Relaxed surfaces of CoMnB3 (Cmcm)

Miller indices refer to the conventional cell with roughly a = 2.9 Å, b = 17.8 Å, c = 3.0 Å. A slab's termination, or an adsorbate's site, needn't be the most stable one. Unless it was free, the lattice is the bulk crystal's, which may come from another functional.

A (131) slab (72 B, 24 Co and 24 Mn atoms), relaxed in r2SCAN:
120
Lattice="4.1748 0 0 -2.1044 18.925 0 0 0 25.044" pbc="T T F"
B 3.616 2.178 7.178
B 0.477 11.64 7.178
Mn 1.504 2.578 7.283
B -0.485 8.665 7.348
Mn 2.539 12.04 7.283
B 0.551 18.128 7.348
B 2.513 5.904 7.454
B -0.627 15.366 7.454
B 2.661 0.814 7.574
B 2.549 7.525 7.616
B -0.478 10.276 7.574
B -0.591 16.988 7.616
Co 0.581 0.047 7.688
Co 1.617 9.509 7.688
B 1.46 4.673 7.831
Co 0.437 6.698 7.766
B 2.496 14.135 7.831
Co 1.472 16.161 7.766
Mn 3.563 4.129 7.896
Mn 0.423 13.591 7.896
B 1.601 1.318 9.057
B 1.588 7.939 9.137
B 2.636 10.781 9.057
B -1.552 17.402 9.137
Mn 3.648 1.89 9.287
B 0.525 5.22 9.295
Mn 0.509 11.353 9.287
B 1.56 14.683 9.295
Co -0.514 8.809 9.6
Co 0.522 18.272 9.6
Co 2.675 5.982 9.73
Co -0.465 15.445 9.73
B 0.552 0.08 9.775
Mn 1.56 3.44 9.825
B 1.587 9.542 9.775
Mn 2.595 12.902 9.825
B 0.566 6.819 9.912
B 1.601 16.282 9.912
B 3.655 3.974 10.014
B 0.516 13.436 10.014
B 3.679 0.654 11.077
B 0.54 10.117 11.077
B -0.486 7.265 11.187
B 0.549 16.728 11.187
Mn 1.589 1.2 11.253
B 2.626 4.535 11.329
Mn 2.624 10.662 11.253
B -0.513 13.997 11.329
Co 1.575 8.102 11.46
Co -1.565 17.565 11.46
Co 0.552 5.281 11.611
Co 1.587 14.743 11.611
Mn 3.667 2.74 11.789
B -0.5 8.865 11.763
Mn 0.528 12.202 11.789
B 0.535 18.328 11.763
B 2.637 6.135 11.899
B -0.503 15.597 11.899
B 1.585 3.273 11.985
B 2.62 12.736 11.985
B 1.572 6.574 13.145
B 2.624 9.436 13.059
B -1.568 16.036 13.145
B -0.516 18.898 13.059
Mn 3.681 0.507 13.255
B 0.534 3.844 13.281
Mn 0.542 9.969 13.255
B 1.57 13.306 13.281
Co -0.518 7.428 13.433
Co 0.517 16.89 13.433
Co 2.634 4.606 13.584
Co -0.505 14.069 13.584
B 1.582 8.174 13.715
B -1.557 17.637 13.715
Mn 1.585 2.047 13.791
Mn 2.62 11.509 13.791
B 0.52 5.443 13.857
B 1.555 14.906 13.857
B 3.669 2.592 13.967
B 0.53 12.054 13.967
B 0.554 8.735 15.03
B 1.589 18.197 15.03
B -0.532 5.889 15.132
B 0.503 15.352 15.132
Mn 2.649 9.269 15.219
Mn -0.491 18.732 15.219
B 2.622 3.166 15.269
Co 1.534 6.727 15.314
B -0.518 12.629 15.269
Co -1.606 16.189 15.314
Co 0.548 3.9 15.444
Co 1.583 13.362 15.444
B -0.491 7.488 15.749
B 0.544 16.951 15.749
Mn 3.7 1.356 15.757
Mn 0.561 10.818 15.757
B 2.621 4.769 15.907
B -0.518 14.232 15.907
B 1.573 1.928 15.987
B 2.608 11.391 15.987
Mn 0.646 8.58 17.148
Mn 1.681 18.042 17.148
B 2.748 8.036 17.213
B -0.391 17.498 17.213
Co -0.403 6.01 17.278
Co 0.632 15.473 17.278
Co 2.592 3.199 17.356
B 1.66 5.183 17.428
Co -0.547 12.662 17.356
B -1.479 14.646 17.428
B 0.513 2.432 17.47
B 1.548 11.895 17.47
B 1.696 6.805 17.59
B -1.444 16.267 17.59
B 0.519 4.044 17.696
B 1.554 13.506 17.696
Mn 1.67 0.669 17.761
Mn 2.705 10.131 17.761
B 3.732 1.069 17.866
B 0.592 10.531 17.866

A (111) slab (60 B, 20 Co and 20 Mn atoms), relaxed in r2SCAN with the first 34 atoms held:
100
Lattice="4.1748 0 0 -2.0931 17.9805 0 0 0 24.2395" pbc="T T F"
B 0.532 6.346 10.683
B -0.515 15.336 10.683
Co 2.619 7.169 10.78
Co 1.573 16.16 10.78
B 0.532 8.026 10.88
B -0.515 17.016 10.88
B 1.578 2.516 11.287
B 0.532 11.506 11.287
Mn 3.666 3.074 11.352
Mn 2.619 12.064 11.352
Mn 1.578 4.705 11.542
Mn 0.532 13.695 11.542
B -0.509 5.263 11.608
B -1.556 14.253 11.608
B -0.509 8.743 12.014
B -1.556 17.733 12.014
Co 2.625 0.609 12.114
Co 1.578 9.6 12.114
B 0.537 1.433 12.211
B -0.509 10.423 12.211
B 2.625 6.103 12.757
B 1.578 15.093 12.757
Co 0.537 6.927 12.853
Co -0.509 15.917 12.853
B 2.625 7.783 12.953
B 1.578 16.774 12.953
B 3.671 2.274 13.36
Mn 1.584 2.831 13.425
B 2.625 11.264 13.36
Mn 0.537 11.821 13.425
Mn -0.503 4.463 13.616
Mn -1.55 13.453 13.616
B 1.584 5.02 13.681
B 0.537 14.011 13.681
B 1.602 3.051 7.153
Mn 3.633 3.547 7.207
B 0.555 12.041 7.153
Mn 2.586 12.538 7.207
Mn 1.523 5.161 7.356
Mn 0.476 14.151 7.356
B -0.521 5.658 7.455
B -1.567 14.648 7.455
B 0.576 1.873 7.871
B -0.47 10.864 7.871
B 0.657 0.237 8.015
B -0.39 9.228 8.015
Co 2.636 1.233 8.065
Co 1.589 10.223 8.066
B 2.579 6.575 8.479
B 1.533 15.566 8.479
B 2.585 8.26 8.596
B 1.539 17.25 8.596
Co 0.499 7.295 8.689
Co -0.547 16.285 8.689
B 3.698 2.717 9.195
B 2.652 11.708 9.195
Mn 1.572 3.324 9.295
Mn 0.526 12.314 9.295
Mn -0.538 4.939 9.483
B 1.572 5.528 9.512
Mn -1.585 13.929 9.483
B 0.525 14.518 9.512
B 1.542 8.962 9.85
B 0.496 17.952 9.85
B 2.633 1.661 10.149
B 1.587 10.651 10.149
Co 0.554 0.885 10.156
Co -0.493 9.875 10.156
Co 0.48 0.391 14.069
B 1.552 8.505 14.083
Co -0.566 9.381 14.069
B 0.505 17.495 14.083
B 2.626 1.212 14.337
B 1.579 10.202 14.337
B 0.521 5.863 14.82
Co 2.648 6.641 14.828
B -0.525 14.853 14.82
Co 1.601 15.631 14.827
B 0.486 7.597 15.041
B -0.56 16.587 15.041
Mn 3.743 2.59 15.495
Mn 2.696 11.581 15.495
B 1.674 2.072 15.612
B 0.628 11.062 15.612
Mn 1.64 4.247 15.689
Mn 0.594 13.237 15.689
B -0.457 4.74 15.901
B -1.503 13.73 15.901
Co 2.703 0.054 16.141
Co 1.656 9.044 16.141
B 0.649 0.957 16.292
B -0.398 9.947 16.292
B -0.436 8.361 16.589
B -1.482 17.352 16.589
Co 0.503 6.47 16.728
Co -0.544 15.46 16.727
B 2.604 5.648 16.85
B 1.558 14.638 16.85
B 2.626 7.244 17.032
B 1.579 16.235 17.032

A (101) slab (60 B, 20 Co and 20 Mn atoms), relaxed in r2SCAN with the first 40 atoms held:
100
Lattice="4.1748 0 0 0 17.8589 0 0 0 25.7605" pbc="T T F"
B 2.619 0.422 11.315
Co 0.532 1.284 11.315
B 2.619 2.114 11.315
B 0.532 6.816 11.315
Co 2.619 7.645 11.315
B 0.532 8.507 11.315
B 0.532 12.011 11.315
Mn 2.619 12.573 11.315
Mn 0.532 14.216 11.315
B 2.619 14.777 11.315
B 1.578 3.082 12.358
Mn 3.666 3.643 12.358
Mn 1.578 5.286 12.358
B 3.666 5.848 12.358
B 3.666 9.352 12.358
Co 1.578 10.214 12.358
B 3.666 11.043 12.358
B 1.578 15.745 12.358
Co 3.666 16.575 12.358
B 1.578 17.437 12.358
B 0.537 0.422 13.402
Co 2.625 1.284 13.402
B 0.537 2.114 13.402
B 2.625 6.816 13.402
Co 0.537 7.645 13.402
B 2.625 8.507 13.402
B 2.625 12.011 13.402
Mn 0.537 12.573 13.402
Mn 2.625 14.216 13.402
B 0.537 14.777 13.402
B 3.671 3.082 14.446
Mn 1.584 3.643 14.446
Mn 3.671 5.286 14.446
B 1.584 5.848 14.446
B 1.584 9.352 14.446
Co 3.671 10.214 14.446
B 1.584 11.043 14.446
B 3.671 15.745 14.446
Co 1.584 16.575 14.446
B 3.671 17.437 14.446
B 2.653 0.499 7.215
B 2.702 2.112 7.209
Co 0.616 1.316 7.4
B 1.525 17.302 7.776
B 1.568 3.109 8.03
Mn 1.574 5.299 8.15
Mn 3.656 3.641 8.217
B 3.7 5.777 8.201
B 1.476 15.75 8.237
Co 3.598 16.655 8.292
B 2.683 6.897 9.019
B 0.421 14.735 9.029
B 0.589 0.373 9.208
B 0.565 2.119 9.238
B 2.559 12.099 9.244
Mn 0.436 12.567 9.187
Co 2.625 1.363 9.322
Co 0.566 7.513 9.297
B 2.735 8.507 9.341
Mn 2.516 14.214 9.253
B 1.539 9.362 10.1
B 1.622 5.905 10.245
B 1.518 11.055 10.155
B 3.652 15.719 10.218
B 3.679 3.077 10.277
Mn 1.587 3.66 10.257
Mn 3.673 5.273 10.261
Co 3.616 10.29 10.268
B 3.694 17.439 10.268
Co 1.626 16.556 10.371
Co 2.577 7.627 15.389
Co 0.587 1.361 15.493
B 0.551 6.79 15.543
B 0.51 8.509 15.494
B 0.524 12.007 15.483
Mn 2.616 12.589 15.504
Mn 0.53 14.203 15.5
B 2.581 14.834 15.516
B 2.685 2.125 15.606
B 2.664 0.433 15.66
Co 1.578 10.292 16.438
B 1.469 17.436 16.419
B 1.644 3.17 16.516
Mn 1.687 5.284 16.507
B 3.639 11.048 16.522
Co 3.637 16.442 16.464
Mn 3.768 3.637 16.574
B 3.614 9.302 16.552
B 3.783 5.806 16.732
B 1.52 15.826 16.741
B 2.728 6.821 17.524
Co 0.606 7.725 17.47
Mn 0.547 12.57 17.544
Mn 2.63 14.228 17.611
B 0.504 14.706 17.56
B 2.636 12.038 17.731
B 2.678 8.371 17.986
Co 3.588 10.245 18.359
B 1.551 9.428 18.546
B 1.501 11.041 18.551

A (010) slab (24 B, 8 Co and 8 Mn atoms, net moment 2.2 μB), relaxed in r2SCAN with the first 22 atoms held:
40
Lattice="2.948 0 0 0 5.912 0 0 0 32.1389" pbc="T T F"
B 0.737 1.478 11.506
B 0.737 4.434 11.506
Mn 2.211 0 12.068
Mn 2.211 2.956 12.068
Mn 0.737 1.478 13.71
Mn 0.737 4.434 13.71
B 2.211 0 14.272
B 2.211 2.956 14.272
B 0.737 0 15.24
B 0.737 2.956 15.24
Co 2.211 1.478 16.069
Co 2.211 4.434 16.069
B 0.737 0 16.932
B 0.737 2.956 16.932
B 2.211 0 17.776
B 2.211 2.956 17.776
Co 0.737 1.478 18.638
Co 0.737 4.434 18.638
B 2.211 0 19.468
B 2.211 2.956 19.468
B 0.737 0 20.436
B 0.737 2.956 20.436
Co 2.211 0 7.725
B 0.737 1.315 8.084
B 0.737 4.597 8.084
B 2.211 1.688 8.759
B 2.211 4.224 8.759
Co 0.737 2.956 9.555
Co 0.737 0 9.867
B 2.211 1.478 10.53
B 2.211 4.434 10.53
Mn 2.211 1.466 20.992
Mn 2.211 4.446 20.992
Mn 0.737 2.956 22.563
Mn 0.737 0 22.712
B 2.211 1.362 23.321
B 2.211 4.55 23.321
B 0.737 1.512 24.19
B 0.737 4.4 24.19
Co 2.211 2.956 24.629

A (010) slab (24 B, 8 Co and 8 Mn atoms), relaxed in r2SCAN:
40
Lattice="2.948 0 0 0 5.912 0 0 0 32.9831" pbc="T T F"
B 0.737 4.434 7.455
B 2.211 4.434 7.868
Co 0.737 2.982 9.106
Co 0.737 5.886 9.106
B 2.211 1.478 9.522
B 2.211 4.434 9.662
B 0.737 1.478 10.553
B 0.737 4.434 10.66
Mn 2.211 0.015 11.216
Mn 2.211 2.941 11.216
Mn 0.737 1.478 12.823
Mn 0.737 4.434 12.851
B 2.211 0.003 13.411
B 2.211 2.953 13.411
B 0.737 0.011 14.373
B 0.737 2.945 14.373
Co 2.211 1.478 15.186
Co 2.211 4.434 15.189
B 0.737 0.013 16.07
B 0.737 2.943 16.07
B 2.211 0.012 16.911
B 2.211 2.944 16.911
Co 0.737 1.478 17.797
Co 0.737 4.434 17.789
B 2.211 0.005 18.608
B 2.211 2.951 18.608
B 0.737 0.002 19.569
B 0.737 2.955 19.569
Mn 2.211 4.434 20.134
Mn 2.211 1.478 20.153
Mn 0.737 2.978 21.767
Mn 0.737 5.891 21.767
B 2.211 1.478 22.329
B 2.211 4.434 22.426
B 0.737 1.478 23.325
B 0.737 4.434 23.461
Co 2.211 0.025 23.877
Co 2.211 2.931 23.877
B 0.737 1.478 25.119
B 2.211 1.478 25.531
